Relaxed structures from a DFT study of the reaction N-H* + SiH2(NEt2)2 → N-SiH(NEt2)2* + H2 (first ligand exchange) on β-Si3N4(0001) with 6.0 NH2 and 6.0 NH per nm²

They can include metastable forms, forms that only their symmetry keeps from distorting, and reference structures, such as a clean host or a free molecule. Many lattices were held, and may come from another functional. Learned potentials proposed many of the starting structures, and made any amorphous part.

A slab (8 C, 67 H, 71 N and 46 Si atoms), relaxed in r2SCAN+rVV10 with the first 60 atoms held:
192
Lattice="13.1581 0 0 -6.5791 11.3953 0 0 0 27.5" pbc="T T F"
H 10.907 0.976 6
H 6.859 1.361 6
H 1.971 1.461 6
H 4.328 4.775 6
H 0.28 5.159 6
H 8.55 5.26 6
H -2.251 8.573 6
H 6.859 8.958 6
H 1.971 9.058 6
H 4.546 1.866 6.36
H -0.657 2.727 6.36
H 9.268 3.005 6.359
H -2.033 5.664 6.36
H 5.922 6.525 6.36
H 2.69 6.803 6.359
H 4.546 9.463 6.36
H -0.657 10.323 6.36
H -3.89 10.602 6.359
N 8.772 0 7.197
Si 10.487 0.212 7.197
Si 7.731 1.378 7.197
Si 1.52 2.207 7.197
N -0.203 2.392 7.197
N 4.609 2.426 7.197
N 8.752 2.779 7.197
N 2.193 3.798 7.197
Si 3.908 4.011 7.197
Si 1.152 5.177 7.197
Si 8.099 6.006 7.197
N -1.97 6.225 7.197
N 6.376 6.19 7.197
N 2.173 6.577 7.197
N -4.386 7.597 7.197
Si -2.672 7.809 7.197
Si 7.731 8.975 7.197
Si 1.52 9.804 7.197
N -0.203 9.989 7.197
N 4.609 10.023 7.197
N -4.406 10.375 7.197
N 4.386 0 8.649
N 10.985 1.02 8.649
N 1.97 1.372 8.649
N 6.782 1.406 8.649
Si 5.059 1.591 8.649
Si -1.152 2.42 8.649
Si 9.251 3.586 8.649
N -2.193 3.798 8.649
N 4.406 4.818 8.649
N 0.203 5.205 8.649
N 8.549 5.171 8.649
Si -1.52 5.39 8.649
Si 5.427 6.218 8.649
Si 2.672 7.384 8.649
N 4.386 7.597 8.649
N -2.173 8.617 8.649
N 1.97 8.969 8.649
N 6.782 9.003 8.649
Si 5.059 9.188 8.649
Si -1.152 10.017 8.649
Si -3.908 11.183 8.649
N 8.772 0 10.131
Si 10.493 0.2 10.102
Si 7.738 1.39 10.1
Si 1.505 2.207 10.102
N -0.219 2.391 10.095
N 4.616 2.413 10.094
N 8.76 2.792 10.094
N 2.193 3.798 10.133
Si 3.914 3.999 10.102
Si 1.159 5.188 10.101
Si 8.085 6.007 10.102
N -1.962 6.211 10.094
N 6.36 6.19 10.095
N 2.182 6.589 10.093
N -4.386 7.597 10.132
Si -2.664 7.798 10.103
Si 7.738 8.987 10.102
Si 1.505 9.805 10.1
N -0.22 9.99 10.094
N 4.619 10.01 10.095
N -4.399 10.389 10.094
N 4.386 0 11.647
N 10.991 1.002 11.556
N 1.95 1.374 11.557
N 6.794 1.421 11.553
Si 5.075 1.587 11.555
Si -1.163 2.407 11.556
Si 9.246 3.601 11.555
N -2.193 3.797 11.646
N 4.412 4.801 11.556
N 0.214 5.215 11.555
N 8.531 5.174 11.556
Si -1.505 5.384 11.555
Si 5.416 6.208 11.556
Si 2.668 7.401 11.553
N 4.386 7.598 11.648
N -2.166 8.599 11.557
N 1.951 8.973 11.551
N 6.796 9.017 11.557
Si 5.076 9.186 11.557
Si -1.161 10.006 11.558
Si -3.911 11.197 11.556
N -0.159 2.418 12.94
N 4.557 2.451 12.935
N 8.755 2.724 12.936
N -2.017 6.248 12.938
N 6.421 6.219 12.939
N 2.181 6.511 12.928
N -0.155 10.016 12.939
N 4.565 10.05 12.941
N -4.402 10.319 12.939
Si 10.476 0.227 13.019
Si 7.722 1.363 13.015
Si 1.535 2.206 13.02
Si 3.895 4.024 13.017
Si 1.144 5.156 13.015
Si 8.116 6.006 13.019
Si -2.678 7.822 13.02
Si 7.726 8.957 13.018
Si 1.54 9.807 13.015
N 8.772 0.001 13.179
N 2.191 3.795 13.184
N -4.383 7.595 13.183
H 4.136 1.817 13.615
H 9.515 2.674 13.617
H -0.5 3.094 13.624
H -2.437 5.615 13.62
H 2.943 6.461 13.606
H 6.086 6.906 13.617
H 4.128 9.412 13.609
H -3.641 10.27 13.618
H -0.492 10.696 13.624
N 10.907 1.131 14.429
N 6.71 1.305 14.412
N 2.099 1.371 14.425
N 4.336 4.928 14.426
N 0.146 5.098 14.428
N 8.673 5.17 14.427
N -2.236 8.722 14.428
N 2.117 8.938 14.384
N 6.721 8.883 14.422
H 6.037 2.05 14.527
H 1.809 7.98 14.48
H 6.042 9.623 14.547
H 1.791 0.416 14.553
H 11.887 1.33 14.582
H 8.361 4.216 14.553
H 5.317 5.139 14.553
H -0.522 5.849 14.55
H -1.256 8.937 14.562
H 10.444 0.824 15.275
H 7.207 1.104 15.27
H 2.036 1.902 15.283
H 3.908 4.601 15.283
H 0.655 4.912 15.283
H 8.596 5.703 15.284
H -2.668 8.404 15.285
H 7.214 8.682 15.283
H 2.169 9.413 15.274
H 2.023 11.39 16.232
H 2.213 6.973 16.411
H 4.377 10.067 16.371
H 4.457 8.336 16.668
H 6.966 2.852 16.994
H -0.042 10.264 16.975
C 4.543 9.313 17.147
Si 1.302 10.758 17.37
H 9.171 1.858 17.513
C 2.172 6.866 17.498
H 5.567 9.434 17.516
H 1.613 5.956 17.738
H 0.465 8.136 17.813
H 7.953 4.019 17.894
H 3.194 6.728 17.861
N 2.142 9.348 17.87
C 7.441 3.053 17.959
C 1.504 8.07 18.153
C 8.427 1.944 18.314
C 3.539 9.485 18.284
N 7.798 0.643 18.502
H 6.652 3.142 18.71
H 3.68 10.477 18.737
H 3.742 8.76 19.085
H 8.984 2.219 19.221
H 1.469 7.901 19.244
H -0.211 11.051 19.656
C 7.131 0.435 19.782
H 6.585 1.345 20.065
H 1.978 10.466 20.669
C 8.083 0.028 20.903
H 8.873 0.772 21.037
H 0.972 11.324 21.853

A slab (8 C, 67 H, 71 N and 46 Si atoms), relaxed in r2SCAN+rVV10 with the first 60 atoms held:
192
Lattice="13.1581 0 0 -6.5791 11.3953 0 0 0 27.5" pbc="T T F"
H 10.907 0.976 6
H 6.859 1.361 6
H 1.971 1.461 6
H 4.328 4.775 6
H 0.28 5.159 6
H 8.55 5.26 6
H -2.251 8.573 6
H 6.859 8.958 6
H 1.971 9.058 6
H 4.546 1.866 6.36
H -0.657 2.727 6.36
H 9.268 3.005 6.359
H -2.033 5.664 6.36
H 5.922 6.525 6.36
H 2.69 6.803 6.359
H 4.546 9.463 6.36
H -0.657 10.323 6.36
H -3.89 10.602 6.359
N 8.772 0 7.197
Si 10.487 0.212 7.197
Si 7.731 1.378 7.197
Si 1.52 2.207 7.197
N -0.203 2.392 7.197
N 4.609 2.426 7.197
N 8.752 2.779 7.197
N 2.193 3.798 7.197
Si 3.908 4.011 7.197
Si 1.152 5.177 7.197
Si 8.099 6.006 7.197
N -1.97 6.225 7.197
N 6.376 6.19 7.197
N 2.173 6.577 7.197
N -4.386 7.597 7.197
Si -2.672 7.809 7.197
Si 7.731 8.975 7.197
Si 1.52 9.804 7.197
N -0.203 9.989 7.197
N 4.609 10.023 7.197
N -4.406 10.375 7.197
N 4.386 0 8.649
N 10.985 1.02 8.649
N 1.97 1.372 8.649
N 6.782 1.406 8.649
Si 5.059 1.591 8.649
Si -1.152 2.42 8.649
Si 9.251 3.586 8.649
N -2.193 3.798 8.649
N 4.406 4.818 8.649
N 0.203 5.205 8.649
N 8.549 5.171 8.649
Si -1.52 5.39 8.649
Si 5.427 6.218 8.649
Si 2.672 7.384 8.649
N 4.386 7.597 8.649
N -2.173 8.617 8.649
N 1.97 8.969 8.649
N 6.782 9.003 8.649
Si 5.059 9.188 8.649
Si -1.152 10.017 8.649
Si -3.908 11.183 8.649
N 8.77 0 10.121
Si 10.49 0.206 10.101
Si 7.738 1.393 10.101
Si 1.505 2.207 10.103
N -0.22 2.392 10.095
N 4.616 2.411 10.095
N 8.759 2.794 10.095
N 2.191 3.798 10.131
Si 3.912 3.996 10.101
Si 1.157 5.187 10.101
Si 8.088 6.007 10.102
N -1.963 6.212 10.094
N 6.362 6.189 10.095
N 2.181 6.588 10.092
N -4.384 7.597 10.13
Si -2.664 7.798 10.103
Si 7.74 8.986 10.102
Si 1.506 9.808 10.091
N -0.219 9.984 10.098
N 4.614 10.011 10.1
N -4.399 10.39 10.096
N 6.796 1.418 11.549
Si 2.672 7.393 11.55
N 1.967 8.973 11.54
N 10.974 1.016 11.55
N 1.954 1.377 11.556
Si 5.08 1.587 11.558
Si -1.166 2.41 11.556
Si 9.242 3.6 11.561
N 4.407 4.801 11.554
N 0.213 5.221 11.553
N 8.53 5.176 11.557
Si -1.508 5.387 11.557
Si 5.418 6.2 11.554
N 4.39 7.591 11.649
N -2.171 8.6 11.56
N 6.799 9.005 11.558
Si 5.079 9.18 11.553
Si -1.16 10 11.563
Si -3.907 11.202 11.556
N -2.196 3.801 11.652
N -2.187 11.392 11.653
N -0.159 2.415 12.938
N 4.565 2.457 12.933
N 8.739 2.732 12.944
N 6.422 6.211 12.938
N -2.018 6.256 12.938
N 2.176 6.522 12.937
N -0.149 9.989 12.95
N 4.578 10.065 12.924
N -4.406 10.33 12.94
Si 10.484 0.238 13.022
Si 7.71 1.367 13.025
Si 1.538 2.209 13.021
Si 3.895 4.022 13.017
Si 1.137 5.159 13.017
Si 8.118 6.003 13.024
Si -2.681 7.828 13.028
Si 7.736 8.963 13.015
Si 1.544 9.836 12.972
N 8.779 0.007 13.146
N 2.19 3.802 13.179
N 8.768 7.594 13.18
H 4.17 1.823 13.629
H 9.487 2.692 13.637
H -0.498 3.094 13.621
H -2.431 5.619 13.621
H 2.943 6.436 13.607
H -3.643 10.275 13.618
H -0.48 10.677 13.633
H 6.036 6.826 13.65
H 4.791 9.575 13.784
N 10.919 1.103 14.441
N 6.713 1.238 14.408
N 2.108 1.39 14.428
N 4.331 4.929 14.426
N 0.129 5.092 14.414
N 8.677 5.181 14.432
H 1.519 8.037 14.423
N -2.269 8.732 14.437
H 2.985 8.724 14.434
N 1.99 8.944 14.45
H -0.546 5.833 14.546
N 6.753 8.957 14.454
H 1.829 0.43 14.572
H 11.893 1.341 14.572
H 6.053 1.973 14.613
H 8.367 4.234 14.599
H 5.317 5.076 14.595
H -1.303 8.945 14.649
H 6.442 9.861 14.792
H 7.158 0.862 15.248
H 7.178 8.455 15.224
H 10.503 0.721 15.284
H 2.066 1.927 15.284
H 3.862 4.625 15.27
H 0.608 4.871 15.277
H 8.699 5.724 15.284
H -2.767 8.461 15.275
H 8.903 2.291 16.065
H 0.27 9.324 16.079
H 3.11 10.285 16.112
H 4.77 8.349 16.319
Si 1.709 9.733 16.339
H 2.134 5.815 16.447
H -0.872 11.007 16.759
H 4.437 6.759 17.006
N 1.177 11.285 17.024
C 8.619 2.252 17.12
H 7.613 2.672 17.213
H 0.35 7.454 17.198
C 4.624 7.806 17.257
N 2.187 8.384 17.342
C 6.385 0.031 17.511
H 9.706 0.437 17.49
C 1.827 5.915 17.493
C 8.691 0.82 17.65
H 6.132 1.098 17.589
H 9.303 2.9 17.679
H 1.061 5.164 17.717
C 1.289 7.324 17.748
H 5.557 7.864 17.832
C 3.464 8.417 18.042
H 2.695 5.695 18.12
H 3.724 9.456 18.283
H 8.545 0.834 18.741
H 1.037 7.407 18.821
H -0.281 9.661 18.755
C -0.446 10.738 18.85
H 3.355 7.903 19.008
H -1.473 10.902 19.191
H 0.228 11.112 19.627

A slab (8 C, 67 H, 71 N and 46 Si atoms), relaxed in r2SCAN+rVV10 with the first 60 atoms held:
192
Lattice="13.1581 0 0 -6.5791 11.3953 0 0 0 27.5" pbc="T T F"
H 10.907 0.976 6
H 6.859 1.361 6
H 1.971 1.461 6
H 4.328 4.775 6
H 0.28 5.159 6
H 8.55 5.26 6
H -2.251 8.573 6
H 6.859 8.958 6
H 1.971 9.058 6
H 4.546 1.866 6.36
H -0.657 2.727 6.36
H 9.268 3.005 6.359
H -2.033 5.664 6.36
H 5.922 6.525 6.36
H 2.69 6.803 6.359
H 4.546 9.463 6.36
H -0.657 10.323 6.36
H -3.89 10.602 6.359
N 8.772 0 7.197
Si 10.487 0.212 7.197
Si 7.731 1.378 7.197
Si 1.52 2.207 7.197
N -0.203 2.392 7.197
N 4.609 2.426 7.197
N 8.752 2.779 7.197
N 2.193 3.798 7.197
Si 3.908 4.011 7.197
Si 1.152 5.177 7.197
Si 8.099 6.006 7.197
N -1.97 6.225 7.197
N 6.376 6.19 7.197
N 2.173 6.577 7.197
N -4.386 7.597 7.197
Si -2.672 7.809 7.197
Si 7.731 8.975 7.197
Si 1.52 9.804 7.197
N -0.203 9.989 7.197
N 4.609 10.023 7.197
N -4.406 10.375 7.197
N 4.386 0 8.649
N 10.985 1.02 8.649
N 1.97 1.372 8.649
N 6.782 1.406 8.649
Si 5.059 1.591 8.649
Si -1.152 2.42 8.649
Si 9.251 3.586 8.649
N -2.193 3.798 8.649
N 4.406 4.818 8.649
N 0.203 5.205 8.649
N 8.549 5.171 8.649
Si -1.52 5.39 8.649
Si 5.427 6.218 8.649
Si 2.672 7.384 8.649
N 4.386 7.597 8.649
N -2.173 8.617 8.649
N 1.97 8.969 8.649
N 6.782 9.003 8.649
Si 5.059 9.188 8.649
Si -1.152 10.017 8.649
Si -3.908 11.183 8.649
Si 10.492 0.2 10.1
Si 7.74 1.388 10.098
Si 1.504 2.208 10.102
N -0.221 2.393 10.095
N 4.613 2.413 10.091
N 8.762 2.791 10.093
N 2.19 3.799 10.132
Si 3.912 3.997 10.098
Si 1.157 5.19 10.103
Si 8.086 6.008 10.102
N -1.963 6.211 10.095
N 6.36 6.19 10.094
N 2.182 6.591 10.095
N -4.387 7.598 10.132
Si -2.665 7.797 10.101
Si 7.737 8.988 10.101
Si 1.506 9.8 10.11
N -0.219 9.984 10.095
N 4.616 10.009 10.095
N -4.401 10.39 10.093
N 2.193 11.391 10.13
N 6.793 1.422 11.542
Si 5.077 1.582 11.548
N 10.99 1.001 11.554
N 1.947 1.374 11.556
Si -1.166 2.408 11.557
Si 9.241 3.602 11.556
N 10.962 3.798 11.649
N 4.411 4.799 11.551
N 0.216 5.229 11.561
N 8.529 5.176 11.556
Si -1.507 5.386 11.559
Si 5.417 6.204 11.555
Si 2.672 7.4 11.554
N 4.389 7.598 11.648
N -2.169 8.598 11.556
N 1.942 8.967 11.577
N 6.793 9.02 11.555
Si 5.074 9.186 11.556
Si -1.166 10.004 11.555
Si -3.912 11.199 11.553
N -2.195 11.394 11.638
N -0.159 2.428 12.937
N 4.562 2.443 12.927
N 8.735 2.734 12.938
N -2.021 6.25 12.94
N 6.418 6.218 12.94
N 2.215 6.506 12.945
N -0.173 10.03 12.943
N 4.551 10.052 12.937
N -4.398 10.32 12.935
Si 10.462 0.232 13.016
Si 7.709 1.368 13.013
Si 1.534 2.207 13.018
Si 3.898 4.007 13.004
Si 1.148 5.161 13.021
Si 8.113 6.006 13.02
Si -2.686 7.822 13.017
Si 7.727 8.962 13.013
Si 1.519 9.819 13.041
N 8.762 0.008 13.165
N 2.193 3.796 13.177
N 8.767 7.596 13.179
H 4.165 1.81 13.621
H 9.492 2.683 13.621
H -0.493 3.117 13.613
H -2.434 5.617 13.627
H 3.021 6.36 13.561
H 6.077 6.893 13.626
H 4.164 9.422 13.637
H -3.638 10.267 13.615
H -0.518 10.729 13.603
H 2.044 7.943 14.184
N 10.909 1.144 14.406
N 6.721 1.26 14.407
N 2.093 1.373 14.425
N 4.344 4.905 14.412
N 0.151 5.106 14.43
N 8.667 5.178 14.432
N -2.249 8.723 14.427
N 6.721 8.912 14.42
H 1.787 0.416 14.544
H 11.88 1.39 14.538
H 5.331 5.087 14.544
H -1.261 8.908 14.548
N 1.996 8.937 14.451
H 6.083 9.69 14.535
H 8.353 4.225 14.564
H -0.505 5.866 14.556
H 6.066 1.982 14.661
H 7.122 0.753 15.187
H 10.439 0.91 15.269
H 1.994 1.899 15.284
H 3.908 4.576 15.264
H 0.668 4.929 15.283
H 8.591 5.714 15.287
H -2.648 8.347 15.279
H 7.235 8.741 15.276
H 4.282 8.882 15.918
Si 1.494 9.009 16.086
H 4.697 6.463 16.229
H 8.639 1.85 16.342
H 0.21 8.288 16.331
H 12.604 0.02 16.486
H -0.886 10.419 16.653
N 1.181 10.628 16.661
H 3.217 11.016 16.713
H 6.024 7.431 16.892
C 4.107 8.423 16.897
C 4.967 7.173 17.011
N 2.677 8.175 17.027
H 6.24 0.626 17.078
C -0.127 10.954 17.234
H 6.31 11.279 17.162
C 8.804 1.423 17.335
C 2.325 11.299 17.285
H 1.058 5.996 17.542
H 9.733 1.839 17.736
H 4.44 9.155 17.656
H 2.742 5.551 17.85
H 7.99 1.755 17.984
H 4.851 6.692 17.986
C 1.899 6.136 18.227
C 2.258 7.616 18.308
H 2.508 10.921 18.306
H 1.389 8.166 18.696
C -0.294 10.635 18.716
H -0.197 9.563 18.903
H 3.056 7.773 19.047
H -1.283 10.951 19.062
H 1.61 5.743 19.208
H 0.449 11.153 19.328

A slab (8 C, 67 H, 71 N and 46 Si atoms), relaxed in r2SCAN+rVV10 with the first 60 atoms held:
192
Lattice="13.1581 0 0 -6.5791 11.3953 0 0 0 27.5" pbc="T T F"
H 10.907 0.976 6
H 6.859 1.361 6
H 1.971 1.461 6
H 4.328 4.775 6
H 0.28 5.159 6
H 8.55 5.26 6
H -2.251 8.573 6
H 6.859 8.958 6
H 1.971 9.058 6
H 4.546 1.866 6.36
H -0.657 2.727 6.36
H 9.269 3.005 6.359
H -2.033 5.664 6.36
H 5.922 6.525 6.36
H 2.689 6.803 6.359
H 4.546 9.463 6.36
H -0.657 10.323 6.36
H -3.89 10.602 6.359
N 8.772 0 7.197
Si 10.487 0.212 7.197
Si 7.731 1.379 7.197
Si 1.52 2.207 7.197
N -0.203 2.392 7.197
N 4.609 2.426 7.197
N 8.752 2.779 7.197
N 2.193 3.798 7.197
Si 3.908 4.011 7.197
Si 1.152 5.177 7.197
Si 8.099 6.006 7.197
N -1.97 6.225 7.197
N 6.376 6.191 7.197
N 2.173 6.577 7.197
N -4.386 7.597 7.197
Si -2.672 7.809 7.197
Si 7.731 8.975 7.197
Si 1.52 9.804 7.197
N -0.203 9.989 7.197
N 4.609 10.023 7.197
N -4.406 10.375 7.197
N 4.386 0 8.649
N 10.985 1.02 8.649
N 1.97 1.372 8.649
N 6.783 1.406 8.649
Si 5.059 1.591 8.649
Si -1.152 2.42 8.649
Si 9.251 3.586 8.649
N -2.193 3.799 8.649
N 4.406 4.818 8.649
N 0.203 5.205 8.649
N 8.549 5.171 8.649
Si -1.52 5.389 8.649
Si 5.427 6.218 8.649
Si 2.672 7.384 8.649
N 4.386 7.597 8.649
N -2.173 8.617 8.649
N 1.97 8.969 8.649
N 6.782 9.003 8.649
Si 5.059 9.188 8.649
Si -1.152 10.017 8.649
Si -3.908 11.183 8.649
N 8.772 0 10.131
Si 10.494 0.2 10.102
Si 7.739 1.391 10.101
Si 1.505 2.208 10.1
N -0.219 2.391 10.093
N 4.617 2.413 10.095
N 8.76 2.793 10.094
N 2.193 3.798 10.131
Si 3.914 3.998 10.102
Si 1.16 5.189 10.099
Si 8.085 6.007 10.102
N -1.962 6.212 10.093
N 6.36 6.189 10.095
N 2.182 6.59 10.094
N -4.386 7.598 10.132
Si -2.664 7.797 10.101
Si 7.738 8.987 10.102
Si 1.506 9.805 10.102
N -0.219 9.99 10.093
N 4.618 10.009 10.095
N -4.399 10.389 10.094
N 4.386 0 11.648
N 10.991 1.002 11.555
N 1.95 1.375 11.554
N 6.796 1.423 11.556
Si 5.076 1.587 11.557
Si -1.166 2.41 11.552
Si 9.247 3.604 11.553
N -2.193 3.801 11.643
N 4.412 4.799 11.558
N 0.216 5.219 11.551
N 8.53 5.175 11.556
Si -1.504 5.387 11.555
Si 5.417 6.205 11.558
Si 2.667 7.399 11.556
N 4.386 7.595 11.648
N -2.164 8.599 11.554
N 1.952 8.972 11.556
N 6.794 9.016 11.556
Si 5.074 9.183 11.557
Si -1.163 10.006 11.555
Si -3.913 11.197 11.556
N -0.162 2.426 12.933
N 4.561 2.448 12.94
N 8.76 2.729 12.936
N 6.42 6.214 12.941
N -2.018 6.251 12.938
N 2.174 6.52 12.937
N -0.153 10.033 12.935
N 4.561 10.048 12.939
N -4.405 10.321 12.938
Si 10.479 0.228 13.019
Si 7.731 1.369 13.015
Si 1.53 2.21 13.011
Si 3.897 4.022 13.019
Si 1.146 5.156 13.01
Si 8.116 6.006 13.02
Si -2.684 7.824 13.016
Si 7.722 8.959 13.02
Si 1.542 9.808 13.019
N 8.774 0.003 13.18
N 2.193 3.795 13.178
N 8.77 7.595 13.182
H 4.139 1.814 13.62
H 9.52 2.679 13.616
H -0.497 3.112 13.611
H -2.446 5.617 13.615
H 2.933 6.471 13.619
H 6.083 6.897 13.622
H 4.137 9.417 13.621
H -3.634 10.252 13.605
H -0.473 10.746 13.593
N 10.916 1.131 14.426
N 6.732 1.31 14.422
N 2.072 1.366 14.419
N 4.334 4.922 14.43
N 0.134 5.075 14.407
N 8.685 5.177 14.426
N -2.24 8.755 14.39
N 6.722 8.887 14.427
N 2.098 8.97 14.425
H 1.753 0.408 14.507
H -0.528 5.828 14.533
H 1.787 8.013 14.537
H -1.276 9.049 14.472
H 11.896 1.344 14.558
H 6.076 2.067 14.561
H 8.379 4.224 14.567
H 5.314 5.133 14.565
H 6.045 9.625 14.562
H 10.484 0.806 15.281
H 7.218 1.071 15.277
H 1.944 1.878 15.283
H 3.9 4.599 15.285
H 0.626 4.865 15.266
H 8.636 5.716 15.281
H -2.638 8.519 15.288
H 7.215 8.669 15.284
H 1.987 9.491 15.286
H -1.48 11.299 15.716
H -3.178 11.063 16.004
H -0.39 7.813 16.058
H 4.092 2.022 16.424
H -1.58 5.658 16.53
C -2.231 11.274 16.509
H 0.48 10.569 16.733
H 0.69 6.662 16.811
C -0.2 7.28 16.997
H -4.008 8.414 17.031
H -4.705 10.041 17.062
C 4.288 1.25 17.175
C -1.397 6.392 17.321
H -2.295 7.006 17.435
N -1.906 10.171 17.416
H 5.24 1.487 17.663
C -4.227 9.273 17.675
H 2.621 7.189 17.837
Si -0.263 9.904 17.846
H 3.501 1.31 17.933
N 0.092 8.246 18.052
H -1.243 5.849 18.258
H -4.953 8.954 18.428
C -2.961 9.789 18.352
H 2.785 8.775 18.595
C 2.434 7.752 18.757
H -2.557 9.002 19
H -3.231 10.627 19.015
C 0.951 7.75 19.12
H 0.172 10.516 19.137
H 0.633 6.733 19.387
H 3.036 7.304 19.553
H 0.795 8.366 20.011

A slab (8 C, 67 H, 71 N and 46 Si atoms), relaxed in r2SCAN+rVV10 with the first 60 atoms held:
192
Lattice="13.1581 0 0 -6.5791 11.3953 0 0 0 27.5" pbc="T T F"
H 10.907 0.976 6
H 6.859 1.361 6
H 1.971 1.461 6
H 4.328 4.775 6
H 0.28 5.159 6
H 8.55 5.26 6
H -2.251 8.573 6
H 6.859 8.958 6
H 1.971 9.058 6
H 4.546 1.866 6.36
H -0.657 2.727 6.36
H 9.269 3.005 6.359
H -2.033 5.664 6.36
H 5.922 6.525 6.36
H 2.689 6.803 6.359
H 4.546 9.463 6.36
H -0.657 10.323 6.36
H -3.89 10.602 6.359
N 8.772 0 7.197
Si 10.487 0.212 7.197
Si 7.731 1.379 7.197
Si 1.52 2.207 7.197
N -0.203 2.392 7.197
N 4.609 2.426 7.197
N 8.752 2.779 7.197
N 2.193 3.798 7.197
Si 3.908 4.011 7.197
Si 1.152 5.177 7.197
Si 8.099 6.006 7.197
N -1.97 6.225 7.197
N 6.376 6.191 7.197
N 2.173 6.577 7.197
N -4.386 7.597 7.197
Si -2.672 7.809 7.197
Si 7.731 8.975 7.197
Si 1.52 9.804 7.197
N -0.203 9.989 7.197
N 4.609 10.023 7.197
N -4.406 10.375 7.197
N 4.386 0 8.649
N 10.985 1.02 8.649
N 1.97 1.372 8.649
N 6.783 1.406 8.649
Si 5.059 1.591 8.649
Si -1.152 2.42 8.649
Si 9.251 3.586 8.649
N -2.193 3.799 8.649
N 4.406 4.818 8.649
N 0.203 5.205 8.649
N 8.549 5.171 8.649
Si -1.52 5.389 8.649
Si 5.427 6.218 8.649
Si 2.672 7.384 8.649
N 4.386 7.597 8.649
N -2.173 8.617 8.649
N 1.97 8.969 8.649
N 6.782 9.003 8.649
Si 5.059 9.188 8.649
Si -1.152 10.017 8.649
Si -3.908 11.183 8.649
N 8.773 0 10.132
Si 10.494 0.201 10.102
Si 7.738 1.39 10.101
Si 1.506 2.207 10.102
N -0.219 2.391 10.094
N 4.617 2.413 10.093
N 8.76 2.792 10.094
N 2.193 3.798 10.134
Si 3.914 3.998 10.101
Si 1.159 5.189 10.102
Si 8.085 6.007 10.101
N -1.962 6.212 10.092
N 6.36 6.191 10.094
N 2.181 6.591 10.095
N -4.386 7.598 10.134
Si -2.665 7.797 10.101
Si 7.737 8.988 10.102
Si 1.507 9.804 10.101
N -0.218 9.989 10.093
N 4.618 10.01 10.095
N -4.4 10.389 10.094
N 4.386 -0.001 11.644
N 10.993 1.002 11.556
N 1.951 1.375 11.556
N 6.794 1.421 11.555
Si 5.074 1.586 11.554
Si -1.161 2.409 11.556
Si 9.246 3.602 11.555
N -2.193 3.798 11.645
N 4.413 4.799 11.555
N 0.215 5.219 11.555
N 8.53 5.175 11.554
Si -1.505 5.384 11.553
Si 5.416 6.206 11.556
Si 2.666 7.398 11.558
N 4.385 7.596 11.65
N -2.166 8.6 11.555
N 1.952 8.973 11.555
N 6.794 9.019 11.557
Si 5.073 9.184 11.557
Si -1.162 10.006 11.554
Si -3.911 11.198 11.554
N -0.157 2.424 12.939
N 4.555 2.446 12.934
N 8.754 2.726 12.937
N -2.03 6.248 12.93
N 6.427 6.225 12.935
N 2.174 6.52 12.939
N -0.157 10.021 12.936
N 4.558 10.048 12.939
N -4.397 10.318 12.936
Si 10.476 0.228 13.018
Si 7.723 1.366 13.017
Si 1.537 2.209 13.019
Si 3.897 4.021 13.015
Si 1.139 5.16 13.023
Si 8.12 6.009 13.017
Si -2.682 7.824 13.016
Si 7.725 8.961 13.017
Si 1.538 9.811 13.015
N 8.772 0.004 13.178
N 2.194 3.799 13.191
N -4.386 7.599 13.186
H 4.131 1.813 13.614
H 9.514 2.677 13.617
H -0.486 3.119 13.613
H -2.463 5.612 13.603
H 2.933 6.473 13.621
H 6.09 6.91 13.615
H 4.125 9.416 13.615
H -3.634 10.264 13.612
H -0.494 10.704 13.616
N 10.918 1.133 14.424
N 6.719 1.297 14.422
N 2.101 1.362 14.417
N 4.374 4.925 14.406
N 0.107 5.087 14.404
N 8.689 5.171 14.417
N -2.233 8.723 14.423
N 6.719 8.9 14.426
N 2.103 8.981 14.42
H 1.798 0.402 14.521
H 11.9 1.349 14.541
H 6.043 2.039 14.546
H 5.361 5.127 14.495
H -0.588 5.82 14.47
H 1.794 8.027 14.55
H -1.251 8.934 14.541
H 6.039 9.644 14.526
H 8.38 4.217 14.552
H 10.505 0.796 15.284
H 7.213 1.095 15.281
H 2.003 1.879 15.28
H 3.981 4.615 15.286
H 0.574 4.962 15.294
H 8.653 5.7 15.278
H -2.645 8.385 15.284
H 7.234 8.758 15.287
H 2.021 9.51 15.279
H 2.274 6.593 15.909
H 4.374 7.124 16.033
H 2.299 3.883 16.206
H 6.695 6.587 16.238
H 0.966 3.027 16.945
H 5.825 5.19 16.888
H -1.156 3.84 17.07
H -1.365 5.588 17.14
C 6.047 6.249 17.052
C 4.767 7.079 17.052
C 1.81 3.695 17.173
H 5.017 8.116 17.339
Si 2.102 6.431 17.367
H 3.131 2.046 17.676
C -1.189 4.696 17.749
N 1.288 4.954 17.688
N 3.723 6.557 17.933
H 1.168 7.459 17.914
H 6.604 6.339 17.989
C 2.791 2.994 18.106
H 3.665 3.628 18.28
H -2.041 4.561 18.422
C 0.109 4.842 18.538
H 2.329 2.777 19.074
H 0.23 3.988 19.222
H 0.049 5.733 19.172
C 4.119 6.542 19.336
H 4.922 5.806 19.489
H 4.554 7.523 19.595
H 2.567 5.24 20.121
H 2.177 6.965 20.218
C 2.986 6.233 20.3
H 3.358 6.266 21.327
